Relaxed structures from a DFT study of these cases:
- rutile TiO2 with 2 La for Ti and 2 F for O in 8 formula units; lowest arrangement found, stress-free
- anatase TiO2 with 2 La for Ti and 2 F for O in 8 formula units; lowest arrangement found, stress-free
- α-PbO2-type TiO2 with 2 La for Ti and 2 F for O in 8 formula units; lowest arrangement found, stress-free

They can include metastable forms, forms that only their symmetry keeps from distorting, and reference structures, such as a clean host or a free molecule. Many lattices were held, and may come from another functional. Learned potentials proposed many of the starting structures, and made any amorphous part.

A crystal, started in the rutile structure (2 F, 2 La, 14 O and 6 Ti atoms), loosely relaxed in PBEsol with the lattice free:
24
Lattice="5.3444 5.4049 0.5408 4.4717 -4.5315 -0.0579 -5.2228 -0.8273 -6.7201" pbc="T T T"
O -2.062 -2.146 -6.451
La 0.028 4.225 -5.992
Ti 1.913 -2.641 -5.262
O 0.499 -1.334 -5.326
O -1.474 0.346 -5.346
F 1.154 1.748 -5.295
O 3.788 1.091 -4.177
Ti 2.634 2.623 -4.23
O 1.307 4.055 -4.043
O 2.982 -1.912 -3.86
La 0.068 0.239 -3.555
O 0.979 -3.414 -3.45
Ti 5.054 0.661 -2.835
O 3.566 3.485 -2.814
O 1.682 1.775 -2.746
Ti 2.104 -2.437 -2.331
O 1.038 -1.093 -1.76
O 3.259 -3.619 -1.629
Ti 2.641 2.697 -1.472
O 5.635 -0.519 -1.387
O 3.884 1.164 -1.334
F 6 -2.827 0.06
Ti 4.411 -0.063 0.097
O 3.504 3.512 0.128

A crystal, started in the rutile structure (2 F, 2 La, 14 O and 6 Ti atoms), loosely relaxed in PBEsol with the lattice free:
24
Lattice="4.5233 4.5891 -0.1001 5.2797 -5.3411 0.613 -5.2381 0.84 -6.7801" pbc="T T T"
F -3.953 0.312 -6.14
O 1.101 1.764 -6.106
O -1.426 -1.187 -5.99
Ti -0.234 0.334 -6.038
O 3.706 0.928 -5.048
Ti 2.446 2.162 -4.873
La 2.345 -2.689 -4.706
O 0.791 -0.592 -4.731
O -1.117 1.17 -4.704
O 3.002 3.394 -3.403
Ti -0.052 0.258 -3.254
O 1.302 1.667 -3.261
O 3.587 -1.431 -3.029
O 5.774 1.111 -2.882
Ti 4.709 -0.233 -2.272
Ti 1.938 2.918 -1.992
O 0.747 -0.646 -1.864
O 4.125 -4.322 -1.17
O 5.894 -1.213 -1.18
La 2.36 -2.161 -1.017
O 3.834 0.217 -0.764
O 3.112 3.156 -0.527
F 6.355 -3.64 0.007
Ti 4.934 -5.244 0.157

A crystal, started in the rutile structure (2 F, 2 La, 14 O and 6 Ti atoms), loosely relaxed in PBEsol with the lattice free:
24
Lattice="5.334 5.4095 -0.6384 4.4514 -4.5278 0.0509 -4.5095 0.0079 -6.2394" pbc="T T T"
Ti 0.477 4.978 -6.76
O 2.03 2.283 -6.704
O -1.356 -1.423 -6.072
O 4.286 1.62 -5.253
Ti 3.117 3.214 -5.311
O 1.636 4.525 -5.23
O -0.862 1.353 -4.962
O 1.448 -0.627 -4.774
Ti 2.467 -1.993 -4.137
F 1.997 2.207 -3.915
O 3.952 3.914 -3.763
Ti 5.39 1.101 -3.735
O 1.306 -2.96 -2.97
La 0.407 0.669 -2.964
O 3.386 -1.543 -2.678
O 6.118 -0.062 -2.479
O 4.074 1.498 -2.444
Ti 3.064 3.135 -2.332
F 1.59 2.175 -1.366
Ti 2.126 -2.348 -1.188
O 0.974 -0.785 -1.171
O 3.43 -3.751 -1.081
O 3.744 3.684 -0.729
La 4.854 0.207 -0.491

A crystal, started in the rutile structure (2 F, 2 La, 14 O and 6 Ti atoms), loosely relaxed in PBEsol with the lattice free:
24
Lattice="4.532 4.5357 0.0295 5.8228 -5.7932 -0.125 -5.0823 0.4952 -5.8906" pbc="T T T"
Ti -0.092 0.112 -5.836
O 1.363 1.408 -5.699
O -1.597 -1.122 -5.604
La 2.258 -2.686 -4.801
O 4.851 0.193 -4.74
O 0.839 -0.911 -4.55
O -0.839 0.969 -4.3
Ti 1.761 2.653 -4.312
O 0.401 3.876 -4.226
O 3.703 -1.891 -3.16
Ti 0.003 -0.01 -3.063
Ti 5.126 -0.865 -2.993
O 1.543 1.268 -2.966
O 3.148 3.07 -2.979
F 2.261 -4.173 -2.929
F 1.014 -1.211 -1.704
O 4.293 0.476 -1.716
O 5.125 -5.085 -1.569
Ti 2.924 1.698 -1.642
O 5.648 -1.66 -1.379
La 3.732 -3.295 -1.278
O 1.72 0.91 -0.381
O 3.326 2.937 -0.269
Ti 0.195 -0.198 -0.06

A crystal, started in the rutile structure (2 F, 2 La, 14 O and 6 Ti atoms), loosely relaxed in PBEsol with the lattice free:
24
Lattice="4.4843 4.5349 -0.0422 5.345 -5.4009 0.5431 -5.2402 0.8164 -6.7275" pbc="T T T"
O 1.193 -3.295 -6.107
Ti 4.594 -0.086 -5.553
O 0.558 -0.463 -5.059
Ti 1.63 2.981 -5.077
F -1.36 1.295 -5.028
O 0.38 4.314 -4.993
La 2.178 -1.972 -4.304
O 3.712 0.419 -4.043
O 0.902 1.817 -3.792
O 2.893 3.463 -3.748
Ti -0.35 0.385 -3.568
Ti 4.827 -0.341 -2.597
O 1.716 -3.51 -2.544
O 3.664 -1.867 -2.506
F 1 -0.513 -2.508
La 2.242 2.075 -1.842
O 4.263 -4.36 -1.415
Ti 3.014 -3.092 -1.237
O 5.894 -1.314 -1.23
O 3.978 0.455 -1.214
O 3.352 3.3 -0.091
O 3.566 -1.877 0.231
Ti 5.042 -0.554 0.153
O 6.299 0.981 0.231

A crystal, started in the rutile structure (2 F, 2 La, 14 O and 6 Ti atoms), loosely relaxed in PBEsol with the lattice free:
24
Lattice="4.4656 4.6255 -0.0269 5.3072 -5.4699 -0.3764 -4.6259 0.1957 -6.0463" pbc="T T T"
Ti -0.05 0.125 -5.909
O 1.42 1.419 -5.88
O -1.425 -1.23 -5.805
O 0.095 -4.039 -5.561
La 2.332 -2.694 -5.214
O 0.95 -0.889 -4.738
O -0.801 0.917 -4.454
Ti 1.916 2.635 -4.525
O 0.635 3.92 -4.36
O 3.567 -1.728 -3.4
F 1.905 -3.984 -3.219
Ti 0.154 -0.071 -3.16
O 3.257 3.055 -3.181
O 1.555 1.306 -3.121
Ti 5.038 -0.844 -3.018
F 1.148 -1.222 -1.896
O 4.164 0.521 -1.782
Ti 2.863 1.811 -1.769
O -0.709 0.643 -1.681
O 5.488 -1.676 -1.54
La 3.262 -3.028 -1.407
O 1.699 0.97 -0.494
O 3.313 3.038 -0.404
Ti 0.113 -0.034 -0.116

A crystal, started in the rutile structure (2 F, 2 La, 14 O and 6 Ti atoms), relaxed in PBEsol with the lattice free:
24
Lattice="4.5378 4.5203 -0.0389 5.824 -5.7954 0.1539 -5.2522 0.7584 -5.9953" pbc="T T T"
Ti -0.568 5.121 -6.017
O -1.939 3.725 -5.779
O -3.568 1.713 -5.654
La 2.974 2.052 -4.74
O 0.378 -0.854 -4.643
O 4.369 0.251 -4.491
F 0.264 4.123 -4.369
O -0.995 1.27 -4.338
Ti 3.465 -3.312 -4.245
Ti 0.158 0.124 -3.058
O 1.51 1.256 -3.112
O 2.083 -3.734 -2.918
O 3.681 -1.927 -2.912
Ti 5.066 -0.474 -2.864
F 2.942 3.558 -2.873
O 0.929 -1.124 -1.688
Ti 2.295 -2.352 -1.577
O 4.234 0.525 -1.633
O 5.887 -1.37 -1.376
La 1.472 2.656 -1.236
O 5.375 -4.807 -1.146
O 3.461 -1.568 -0.311
O 6.447 0.94 -0.228
Ti 4.95 -0.342 -0.094

A crystal, started in the rutile structure (2 F, 2 La, 14 O and 6 Ti atoms), relaxed in r2SCAN+rVV10 with the lattice free:
24
Lattice="4.5256 4.5466 -0.0398 5.729 -5.7489 0.2188 -5.2291 0.7543 -6.0763" pbc="T T T"
Ti -0.562 5.15 -6.101
O -1.899 3.727 -5.843
O -3.542 1.706 -5.728
La 2.91 2.1 -4.79
O 0.392 -0.831 -4.687
O 4.298 0.295 -4.474
O -0.999 1.275 -4.385
F 0.308 4.13 -4.415
Ti 3.377 -3.259 -4.242
Ti 0.145 0.124 -3.111
O 1.482 1.27 -3.128
O 2.02 -3.701 -2.907
O 3.623 -1.885 -2.904
Ti 5.003 -0.428 -2.865
F 2.922 3.614 -2.908
O 0.897 -1.106 -1.704
Ti 2.258 -2.322 -1.563
O 4.157 0.571 -1.621
O 5.82 -1.308 -1.363
La 1.493 2.667 -1.235
O 5.244 -4.754 -1.05
O 3.406 -1.532 -0.284
O 6.365 1.001 -0.211
Ti 4.882 -0.285 -0.094

A crystal, started in the rutile structure (2 F, 2 La, 14 O and 6 Ti atoms), relaxed in LDA with the lattice free:
24
Lattice="4.4868 4.4913 -0.0413 5.7321 -5.7314 0.2002 -5.2018 0.7657 -5.972" pbc="T T T"
Ti -0.561 5.091 -5.999
O -1.915 3.708 -5.751
O -3.525 1.701 -5.63
La 2.922 2.066 -4.712
O 0.364 -0.836 -4.622
O 4.289 0.275 -4.432
F 0.262 4.101 -4.368
O -0.978 1.273 -4.298
Ti 3.398 -3.256 -4.183
O 1.496 1.253 -3.08
Ti 0.14 0.139 -3.034
O 2.036 -3.692 -2.875
O 3.61 -1.882 -2.864
F 2.89 3.564 -2.86
Ti 4.978 -0.443 -2.823
O 0.887 -1.108 -1.674
O 4.159 0.552 -1.591
Ti 2.245 -2.324 -1.544
O 5.799 -1.337 -1.355
La 1.46 2.644 -1.219
O 5.282 -4.735 -1.085
O 3.395 -1.531 -0.29
O 6.358 0.946 -0.208
Ti 4.879 -0.326 -0.068

A crystal, started in the columbite structure (2 F, 2 La, 14 O and 6 Ti atoms), loosely relaxed in PBEsol with the lattice free:
24
Lattice="-0.1526 0.0153 5.1791 4.6674 5.6509 -0.1234 -4.8186 5.7755 0.1585" pbc="T T T"
O -3.805 6.047 0.205
O 3.483 4.979 0.405
F -1.321 2.105 0.513
O -1.218 8.014 0.749
Ti -0.046 6.717 1.128
Ti 2.183 3.818 1.227
La -2.433 4.252 1.405
Ti -0.017 0.856 1.461
O 1.073 2.246 1.87
O 1.05 4.937 2.087
O 1.223 7.794 2.129
O -1.095 6.012 2.554
O -3.929 5.463 2.792
O 3.413 6.361 3.048
O -1.527 9.399 3.088
O -1.342 3.456 3.391
Ti 2.136 7.552 3.67
Ti -0.033 4.735 3.772
La -2.502 7.302 3.962
Ti -0.614 10.605 4.046
F 0.856 9.174 4.498
O 0.963 6.525 4.639
O 1.127 3.654 4.737
O -1.156 5.448 5.155

A crystal, started in the columbite structure (2 F, 2 La, 14 O and 6 Ti atoms), loosely relaxed in PBEsol with the lattice free:
24
Lattice="-0.2078 0.0338 5.2073 4.6819 5.6706 -0.1535 -4.7742 5.7464 0.2295" pbc="T T T"
O -1.019 5.331 0.082
O -3.798 6.102 0.24
O 3.535 4.937 0.348
O -1.395 2.082 0.521
O -1.241 7.961 0.807
Ti 2.41 3.668 1.1
Ti 0.075 6.709 1.216
Ti -0.117 1.016 1.369
La -2.504 4.19 1.509
O 1.048 2.321 1.879
F 1.151 4.988 1.988
O 1.139 7.772 2.243
O -0.994 5.934 2.636
O -3.934 5.493 2.871
O 3.343 6.408 3.033
O -1.493 9.4 3.114
O -1.39 3.445 3.452
Ti 2.201 7.555 3.894
Ti -0.166 4.738 3.959
La -2.519 7.267 3.973
Ti -0.556 10.654 4.033
F 0.818 9.19 4.565
O 1.136 3.641 4.739
O 0.861 6.51 4.745

A crystal, started in the columbite structure (LaTi3O7F), loosely relaxed in PBEsol with the lattice free:
{"group": "Cc", "cell": {"a": 9.473, "b": 11.431, "c": 5.174, "beta": 93.72}, "sites": [["F", "4a", 0.1165, 0.1979, 0.3784], ["La", "4a", 0.2569, 0.1334, 0.7594], ["O", "4a", 0.1009, 0.0281, 0.013], ["O", "4a", 0.1241, 0.4297, 0.4103], ["O", "4a", 0.1408, 0.316, 0.9295], ["O", "4a", 0.3627, 0.3186, 0.5875], ["O", "4a", 0.3736, 0.4409, 0.0954], ["O", "4a", 0.3777, 0.1994, 0.1477], ["O", "4a", 0.4012, 0.0245, 0.4936], ["Ti", "4a", 0.0119, 0.4123, 0.731], ["Ti", "4a", 0.2485, 0.3391, 0.2421], ["Ti", "4a", 0.4728, 0.4268, 0.7511]]}

A crystal, started in the columbite structure (LaTi3O7F), loosely relaxed in PBEsol with the lattice free:
{"group": "P-1", "cell": {"a": 5.359, "b": 7.383, "c": 7.402, "alpha": 100.47, "beta": 95.18, "gamma": 93.54}, "sites": [["F", "2i", 0.3458, 0.3396, 0.4551], ["La", "2i", 0.2761, 0.8514, 0.1274], ["O", "2i", 0.0097, 0.0984, 0.1842], ["O", "2i", 0.0839, 0.5766, 0.72], ["O", "2i", 0.0968, 0.7797, 0.4175], ["O", "2i", 0.1322, 0.3179, 0.9362], ["O", "2i", 0.3507, 0.0872, 0.6696], ["O", "2i", 0.4373, 0.5582, 0.2041], ["O", "2i", 0.4955, 0.1735, 0.1538], ["Ti", "2i", 0.2136, 0.3463, 0.698], ["Ti", "2i", 0.2305, 0.8504, 0.6636], ["Ti", "2i", 0.2335, 0.3487, 0.1878]]}

A crystal, started in the columbite structure (2 F, 2 La, 14 O and 6 Ti atoms), loosely relaxed in PBEsol with the lattice free:
24
Lattice="-0.1547 -0.02 5.1764 4.7847 5.7424 -0.1655 -4.7001 5.6732 0.1197" pbc="T T T"
O -3.765 5.962 0.159
O -1.296 2.046 0.425
O 3.579 5.025 0.413
O -1.116 7.972 0.701
Ti 0.176 6.696 1.092
Ti 2.505 3.859 1.348
La -2.341 4.137 1.32
Ti -0.379 0.822 1.373
F 1.129 2.266 1.828
O 1.129 4.931 1.973
O 1.325 7.762 2.07
O -0.999 6.006 2.509
O -3.79 5.375 2.739
O 3.526 6.442 2.916
O -1.358 9.315 3.058
O -1.132 3.423 3.26
Ti -0.044 4.79 3.616
Ti 2.25 7.57 3.75
Ti -0.057 10.455 3.949
La -2.437 7.163 3.973
O 1.118 9.135 4.375
O 1.088 6.432 4.587
F 1.22 3.608 4.706
O -1.082 5.403 5.078

A crystal, started in the columbite structure (LaTi3O7F), relaxed in PBEsol with the lattice free:
{"group": "P-1", "cell": {"a": 5.153, "b": 7.313, "c": 7.576, "alpha": 100.62, "beta": 93.4, "gamma": 91.97}, "sites": [["F", "2i", 0.3696, 0.1637, 0.0587], ["La", "2i", 0.2401, 0.6394, 0.8735], ["O", "2i", 0.0135, 0.3251, 0.8725], ["O", "2i", 0.0734, 0.9287, 0.7917], ["O", "2i", 0.0981, 0.1855, 0.5645], ["O", "2i", 0.1411, 0.4223, 0.3227], ["O", "2i", 0.4104, 0.9392, 0.3057], ["O", "2i", 0.416, 0.7081, 0.569], ["O", "2i", 0.4928, 0.6184, 0.1759], ["Ti", "2i", 0.2407, 0.6724, 0.3422], ["Ti", "2i", 0.2505, 0.173, 0.3511], ["Ti", "2i", 0.2618, 0.1438, 0.7891]]}

A crystal, started in the columbite structure (LaTi3O7F), loosely relaxed in r2SCAN+rVV10 with the lattice free:
{"group": "P-1", "cell": {"a": 5.173, "b": 7.33, "c": 7.569, "alpha": 100.81, "beta": 93.23, "gamma": 91.95}, "sites": [["F", "2i", 0.3671, 0.1629, 0.0594], ["La", "2i", 0.2411, 0.6405, 0.8732], ["O", "2i", 0.0137, 0.3244, 0.8719], ["O", "2i", 0.0731, 0.9301, 0.7922], ["O", "2i", 0.0992, 0.1849, 0.5632], ["O", "2i", 0.1407, 0.4227, 0.3233], ["O", "2i", 0.4096, 0.9394, 0.3057], ["O", "2i", 0.4166, 0.7083, 0.5694], ["O", "2i", 0.4928, 0.619, 0.1773], ["Ti", "2i", 0.2405, 0.6719, 0.3432], ["Ti", "2i", 0.2515, 0.1719, 0.349], ["Ti", "2i", 0.2601, 0.1441, 0.788]]}

A crystal, started in the columbite structure (LaTi3O7F), loosely relaxed in LDA with the lattice free:
{"group": "P-1", "cell": {"a": 5.113, "b": 7.258, "c": 7.461, "alpha": 100.47, "beta": 93.26, "gamma": 92.14}, "sites": [["F", "2i", 0.3684, 0.161, 0.0615], ["La", "2i", 0.2428, 0.6374, 0.8712], ["O", "2i", 0.0151, 0.3247, 0.874], ["O", "2i", 0.0737, 0.9276, 0.7935], ["O", "2i", 0.0961, 0.185, 0.5642], ["O", "2i", 0.1439, 0.4231, 0.3224], ["O", "2i", 0.4096, 0.9388, 0.3076], ["O", "2i", 0.4147, 0.7086, 0.5712], ["O", "2i", 0.4915, 0.6214, 0.1735], ["Ti", "2i", 0.2386, 0.6759, 0.3436], ["Ti", "2i", 0.2488, 0.1725, 0.3472], ["Ti", "2i", 0.2627, 0.1446, 0.7902]]}
